Relaxed structures: amorphous La73Si19Hf8 oxide

A learned potential made each cell by melting and quenching, and DFT then relaxed it at 0 K.

A cell of the glass, with its volume free (Hf3La28O62Si7), relaxed in r2SCAN+rVV10:
100
Lattice="11.6119 0 0 0 11.6119 0 0 0 11.6119" pbc="T T T"
O 8.593 0.889 0.026
O 6.172 1.938 0.168
O 1.325 7.918 0.311
O 10.656 2.846 0.431
O 3.97 5.38 0.422
O 10.737 6.243 0.52
O 6.556 10.834 0.523
Si 7.159 0.735 0.77
Si 11.378 7.735 0.752
Hf 2.503 11.521 0.926
La 3.941 3.154 1.145
La 6.113 5.917 1.548
O 5.259 8.186 1.469
La 8.732 9.404 1.603
O 3.974 0.876 2.034
O 7.797 4.253 2.119
O 7.953 7.307 2.073
O 2.84 9.901 2.125
O 1.793 3.209 2.223
La 3.026 7.544 2.155
O 10.944 8.212 2.263
O 1.226 0.503 2.431
O 7.191 0.837 2.388
O 1.402 5.947 2.383
La 11.02 1.924 2.527
La 9.708 5.785 2.679
O 10.092 10.978 2.715
La 5.281 10.711 2.851
Si 1.315 4.524 3.067
O 4.589 3.483 3.392
La 0.591 10.048 3.389
O 11.393 4.217 3.58
O 7.47 9.73 3.559
O 4.688 6.411 3.743
La 6.75 2.64 3.871
La 2.881 1.626 4.158
O 9.216 2.014 4.161
La 6.765 7.691 4.347
O 2.233 4.492 4.452
O 5.355 0.683 4.594
O 8.866 6.681 4.611
O 1.995 8.403 4.593
La 8.99 11.097 4.809
Hf 4.253 4.906 4.958
O 4.619 9.222 5.022
O 0.799 1.869 5.145
O 2.591 10.968 5.11
Si 3.01 9.399 5.392
O 6.177 4.584 5.459
O 11.126 10.25 5.485
Si 9.236 2.414 5.743
O 9.855 3.835 6.112
La 0.589 4.12 6.146
O 7.666 2.33 6.202
O 3.76 2.757 6.335
O 9.915 1.141 6.501
La 8.858 6.004 6.749
O 6.971 7.737 6.663
O 7.644 10.699 6.714
La 5.161 11.282 6.67
O 3.745 5.625 6.772
La 0.229 8.303 6.883
La 0.528 0.382 7.019
O 2.869 9.137 7.008
O 11.2 6.029 7.053
La 4.755 7.588 7.523
La 6.014 3.573 7.653
O 9.555 8.188 7.673
Si 3.066 2.375 7.776
O 1.474 2.712 7.877
O 3.15 0.746 8.041
Hf 7.803 9.156 8.042
O 5.955 1.174 8.193
La 8.351 1.007 8.386
O 5.709 9.654 8.44
O 0.301 10.087 8.498
O 6.163 5.711 8.633
O 1.302 7.318 8.918
O 3.888 3.166 8.979
O 10.823 1.154 9.12
O 7.729 3.016 9.247
O 8.813 5.603 9.23
O 8.384 10.482 9.426
Si 7.338 6.14 9.686
La 11.018 6.333 9.715
O 7.347 7.776 9.716
La 3.027 5.588 9.841
O 3.968 7.735 9.8
La 2.043 9.288 9.86
La 4.698 0.91 10.064
O 0.968 4.673 10.051
La 0.67 2.436 10.416
La 10.478 10.852 10.382
La 5.599 9.006 10.877
O 3.769 10.607 11.042
O 7.042 5.485 11.134
O 2.785 1.696 11.343
O 10.48 8.671 11.333
O 0.969 11.135 11.286
La 8.432 3.407 11.364

A cell of the glass, with its volume free (Hf3La28O62Si7), relaxed in r2SCAN+rVV10:
100
Lattice="11.6087 0 0 0 11.6087 0 0 0 11.6087" pbc="T T T"
La 3.493 1.787 0.102
O 10.974 5.462 0.131
La 8.663 0.037 0.212
O 2.053 5.864 0.229
O 5.59 3.472 0.517
O 1.334 0.679 0.609
Hf 0.854 4.329 0.813
O 6.594 7.55 0.75
O 3.438 8.357 1.133
O 11.058 2.553 1.221
La 4.077 5.752 1.382
O 5.935 10.48 1.501
Si 0.104 1.086 1.622
O 2.911 3.623 1.61
O 9.017 8.447 1.572
O 10.626 11.458 1.653
O 8.234 4.218 2.043
O 4.599 1.127 2.244
O 0.482 8.43 2.244
La 1.827 10.286 2.199
Si 5.84 0.096 2.571
O 7.221 1.001 2.635
La 7.863 6.499 2.657
O 0.649 4.605 2.805
La 6.159 3.222 2.889
La 5.011 8.592 3.024
O 0.819 1.074 3.092
O 5.739 5.678 3.069
La 10.125 9.515 3.271
La 10.082 3.825 3.44
O 3.22 6.604 3.463
O 3.427 10.02 3.524
O 10.029 6.088 3.738
La 2.335 2.925 3.803
La 0.988 6.625 3.991
O 5.741 11.021 4.072
O 7.401 8.265 4.302
O 0.842 10.239 4.535
O 4.527 3.374 4.587
O 9.658 11.298 4.704
O 7.836 4.601 4.781
O 11.594 2.95 4.953
O 10.957 8.263 5.24
La 4.436 5.659 5.324
O 4.912 8.366 5.412
La 7.566 0.184 5.464
La 11.604 0.66 5.548
O 2.062 4.688 5.482
La 3.749 10.903 5.594
O 2.553 1.292 5.71
Si 6.523 8.325 5.709
Si 0.56 9.212 5.798
La 9.256 6.593 5.987
O 1.877 8.29 6.002
O 7.874 2.406 6.175
Si 7.47 3.989 6.249
O 6.787 6.897 6.417
O 6.973 9.622 6.538
Hf 0.587 3.822 6.659
O 5.384 0.614 6.839
O 5.941 4.182 6.796
O 11.163 5.446 6.925
La 4.143 2.518 7.104
O 0.16 10.141 7.071
O 11.11 2.089 7.435
O 8.404 4.707 7.397
O 3.999 5.993 7.751
O 8.274 11.589 7.854
O 1.951 3.351 8.043
O 9.346 7.71 7.977
O 3.595 10.399 7.981
La 3.002 8.047 8.066
La 8.789 2.222 8.49
La 6.206 10.623 8.507
La 6.447 6.162 8.63
La 9.89 9.913 8.617
O 5.354 8.331 9.065
La 10.523 6.083 9.208
O 1.291 6.864 9.313
O 2.38 0.657 9.495
La 2.702 4.94 9.536
Si 3.153 10.874 9.497
La 0.354 1.75 9.665
O 10.289 3.642 9.653
O 6.924 3.98 9.744
O 4.44 2.972 9.762
O 10.252 0.142 10.042
O 2.486 9.532 10.173
O 4.556 11.204 10.33
O 8.354 6.29 10.44
O 7.756 9.743 10.437
Si 5.539 3.898 10.555
O 4.875 5.425 10.553
O 10.369 8.353 10.554
O 8.146 1.845 10.832
O 1.642 3.251 10.902
Hf 8.468 8.08 11.322
La 5.079 9.016 11.297
La 8.788 4.036 11.407
La 0.939 7.852 11.482

A cell of the glass, with its volume free (Hf3La28O64Si8), relaxed in r2SCAN+rVV10:
103
Lattice="11.7151 0 0 0 11.7151 0 0 0 11.7151" pbc="T T T"
O 10.811 11.138 0.079
Si 7.539 4.4 0.183
Hf 2.039 5.095 0.301
La 4.395 2.507 0.648
O 4.184 4.925 0.718
O 8.961 4.65 0.928
O 6.075 1.012 1.037
O 9.223 1.367 1.002
O 2.834 0.781 1.207
La 0.123 9.496 1.265
O 6.467 4.135 1.441
La 3.464 8.338 1.386
O 1.87 3.218 1.551
La 10.829 3.299 1.609
La 7.211 9.037 1.63
O 9.83 8.053 1.73
O 5.614 6.815 1.808
Si 5.289 5.248 1.874
O 1.955 6.222 2.11
Si 1.839 1.667 2.17
O 0.32 1.128 2.272
La 7.493 1.385 2.744
O 5.12 9.396 2.78
O 2.051 9.591 2.857
O 8.072 10.838 2.921
O 11.353 5.11 3.162
O 4.859 4.833 3.365
Si 1.059 5.887 3.431
O 7.563 7.864 3.609
O 2.525 1.661 3.656
O 9.952 2.592 3.748
La 9.722 6.954 3.752
La 4.088 11.299 3.759
La 10.496 0.39 3.955
O 5.481 1.603 4.043
O 0.547 7.339 4.013
La 5.381 7.162 4.388
O 1.82 4.971 4.549
Hf 1.633 9.017 4.763
La 3.745 3.286 4.85
O 11.483 10.06 4.944
La 7.691 9.823 5.139
O 3.28 7.884 5.178
O 8.409 0.468 5.461
O 2.715 10.536 5.521
La 11.422 3.553 5.629
O 5.537 10.739 5.609
O 9.443 8.145 5.672
O 11.44 1.221 5.886
O 4.556 5.602 6.143
La 6.151 1.107 6.34
O 6.297 8.182 6.265
O 5.614 3.364 6.541
O 3.724 1.415 6.639
O 10.955 5.682 6.562
La 2.205 6.174 6.722
O 1.002 8.357 6.695
Hf 10.853 9.199 6.718
Si 5.709 4.905 7.034
O 7.25 5.41 6.976
La 1.63 0.233 7.053
O 1.796 3.736 7.097
La 4.354 9.295 7.248
La 9.62 0.711 7.518
O 8.842 9.924 7.502
O 10.245 2.97 7.831
La 7.985 7.588 7.849
O 11.322 10.699 8.015
Si 10.956 6.201 8.098
O 10.593 7.799 8.231
O 7.465 1.658 8.255
O 3.44 7.357 8.432
La 3.677 2.893 8.505
O 5.325 4.825 8.627
O 2.568 10.258 8.602
La 8.163 3.83 8.679
O 0.717 5.992 8.746
O 1.844 1.432 9.106
O 9.852 5.47 9.064
O 6.062 8.381 9.079
La 0.399 3.444 9.472
La 1.535 8.283 9.57
O 5.224 10.785 9.583
La 9.768 9.831 9.912
O 9.308 0.576 10.084
O 8.624 7.936 10.121
La 4.846 6.494 10.216
O 4.61 1.694 10.308
Si 6.004 9.517 10.252
O 2.597 4.003 10.415
La 6.893 0.806 10.514
La 2.963 11.523 10.471
O 7.52 3.114 10.909
O 7.363 10.155 10.92
O 7.138 5.672 10.99
O 11.353 8.388 11.034
O 11.195 2.092 11.174
O 2.685 6.847 11.223
La 9.867 6.582 11.387
Si 10.155 0.882 11.464
O 5.199 8.785 11.474
O 0.109 4.927 11.588
O 2.105 9.619 11.609

A cell of the glass, with its volume free (Hf3La28O62Si7), relaxed in r2SCAN+rVV10:
100
Lattice="11.5107 0 0 0 11.5107 0 0 0 11.5107" pbc="T T T"
O 5.694 7.102 0.063
O 8.119 6.099 0.482
Si 7.233 7.461 0.53
O 3.809 9.382 0.472
O 0.841 10.467 0.85
O 9.77 3.227 0.857
La 1.236 8.222 0.882
La 9.576 9.75 0.937
La 1.751 4.663 0.979
La 7.412 2.27 1.441
O 5.738 3.868 1.574
La 2.853 11.328 1.634
O 5.503 0.415 1.879
O 1.753 2.344 2.047
O 3.549 5.575 2.029
O 7.185 8.059 2.046
La 4.571 7.734 2.076
O 9.408 0.398 2.177
O 10.747 8.007 2.164
La 9.457 5.758 2.436
La 10.766 2.445 2.733
O 0.112 4.768 2.789
O 2.42 8.777 2.976
O 8.689 3.539 3.197
Hf 4.92 4.547 3.211
Si 2.307 2.403 3.578
O 5.789 6.21 3.722
Si 9.148 11.415 3.699
O 8.786 9.829 3.8
O 3.223 1.105 3.855
O 5.022 9.243 3.877
O 3.072 3.779 4.005
La 5.531 0.225 4.226
O 7.914 0.784 4.31
O 5.681 3.083 4.412
La 10.843 8.554 4.406
O 9.142 6.891 4.464
O 10.503 0.107 4.6
O 1.017 2.316 4.583
La 7.064 8.084 4.689
Hf 3.208 8.922 4.848
La 1.015 4.987 5.046
O 2.943 6.78 5.196
La 7.92 3.127 5.305
O 1.332 9.494 5.521
O 3.64 10.755 5.569
O 10.317 4.115 5.793
La 1.56 0.289 5.928
O 0.098 6.933 5.932
La 4.14 3.034 6.438
O 6.91 9.888 6.442
O 5.824 1.321 6.57
O 4.909 5.6 6.591
Si 3.733 6.778 6.623
O 4.322 8.299 6.639
La 8.961 11.021 6.656
O 8.81 1.812 6.938
O 1.866 3.935 6.941
O 7.297 6.849 6.853
La 9.735 6.075 6.979
O 9.71 8.771 7.121
O 7.111 4.321 7.393
La 10.973 2.482 7.548
Si 6.304 5.729 7.514
O 3.082 1.151 7.638
La 4.893 10.815 7.565
O 11.5 11.339 7.619
La 0.576 8.75 7.672
O 2.832 6.605 7.948
La 6.891 2.145 8.624
O 10.702 4.377 8.631
O 4.642 3.361 8.696
La 7.659 8.518 8.686
O 0.178 6.832 8.863
O 8.101 11.141 8.916
La 1.556 4.871 9.03
O 5.892 6.277 8.975
O 2.215 9.597 9.109
O 5.592 9.412 9.33
O 1.276 2.195 9.366
O 5.166 0.799 9.531
O 9.209 6.712 9.467
O 9.321 1.912 9.579
Hf 3.343 1.977 9.579
La 3.818 7.991 9.785
La 0.899 11.386 10.012
Si 8.901 0.439 10.116
Si 10.682 6.983 10.143
La 9.227 4.282 10.482
O 10.162 11.119 10.647
O 7.036 3.353 10.711
O 3.085 3.685 10.805
O 10.896 8.471 10.752
La 5.24 4.749 10.91
O 2.989 0.612 11.051
O 2.479 6.569 11.09
O 7.783 8.739 11.146
La 5.711 10.82 11.228
O 7.805 0.498 11.335
O 11.124 5.846 11.262

A cell of the glass, with its volume free (Hf3La28O64Si8), relaxed in r2SCAN+rVV10:
103
Lattice="11.6793 0 0 0 11.6793 0 0 0 11.6793" pbc="T T T"
O 2.104 10.916 0.015
O 6.072 4.859 0.141
La 5.295 0.587 0.165
O 9.036 3.911 0.17
O 11.203 5.618 0.246
O 7.776 6.92 0.171
O 11.236 1.023 0.51
La 11.508 3.481 0.797
O 7.186 2.061 0.85
La 9.037 0.445 1.021
Si 6.55 6.22 0.987
O 3.411 1.83 1.128
O 5.29 7.253 1.114
La 10.543 8.618 1.081
La 3.86 4.026 1.405
O 1.18 7.909 1.425
O 8.398 9.874 1.406
O 1.783 4.809 1.544
La 3.389 8.936 1.706
O 5.746 10.16 1.725
La 1.564 0.439 2.122
La 8.176 3.787 2.389
O 11.263 10.617 2.418
O 6.943 5.72 2.483
Si 7.176 10.008 2.513
O 10.125 7.347 2.795
O 9.667 1.857 3.088
O 3.092 10.73 3.148
O 10.607 4.2 3.171
La 0.523 6.37 3.172
O 0.733 2.298 3.354
O 7.221 8.659 3.381
O 7.356 11.396 3.352
O 3.293 7.617 3.475
O 6.445 2.664 3.671
O 4.386 4.531 3.692
Si 10.903 2.726 3.83
La 5.527 7.133 4.001
Si 11.345 10.333 4.016
O 0.169 8.834 4.42
Si 5.272 3.397 4.498
La 5.039 11.524 4.546
La 9.053 8.108 4.795
O 9.901 10.529 4.779
O 0.7 11.383 4.766
La 8.475 0.948 5.22
O 4.178 2.336 5.164
O 5.031 9.419 5.2
O 1.482 6.316 5.265
O 10.791 2.485 5.431
La 2.518 8.886 5.37
O 9.76 6.107 5.655
O 7.003 7.095 5.745
O 5.856 4.276 5.757
La 1.713 1.672 5.864
La 3.369 5.218 5.983
O 6.461 0.644 6.267
O 4.057 7.257 6.377
O 3.16 11.289 6.468
O 8.13 2.836 6.896
La 7.993 5.252 6.882
O 1.592 3.89 6.966
La 11.634 5.982 6.958
O 8.129 9.377 7.044
La 11.193 10.636 6.995
O 9.401 0.36 7.346
La 5.77 8.491 7.277
O 1.166 8.841 7.303
La 5.811 2.553 7.514
O 0.535 1.062 7.737
O 10.367 8.261 7.877
La 10.231 2.529 7.961
Si 3.742 11.58 7.967
O 3.595 1.539 8.148
O 4.435 4.575 8.215
O 9.999 4.8 8.305
Si 8.79 8.511 8.267
O 5.175 10.872 8.275
O 8.093 7.069 8.492
La 7.617 11.554 8.766
La 2.418 3.546 9.069
O 0.956 6.403 9.052
Hf 0.466 8.455 9.141
O 2.73 11.004 9.174
O 7.06 4.455 9.344
O 11.465 10.371 9.358
O 5.44 7.332 9.554
O 8.407 9.41 9.579
Hf 5.284 5.433 9.835
O 8.89 1.749 9.91
O 6 1.892 9.928
La 0.624 0.57 10.171
O 0.592 2.976 10.28
La 9.518 5.919 10.343
O 2.196 8.657 10.323
Si 2.911 10.091 10.524
O 10.877 7.869 10.613
Hf 7.561 2.971 10.708
O 3.525 4.92 10.782
O 4.42 9.981 11.056
O 7.197 11.266 11.093
La 6.626 8.947 11.171
La 1.573 6.398 11.346
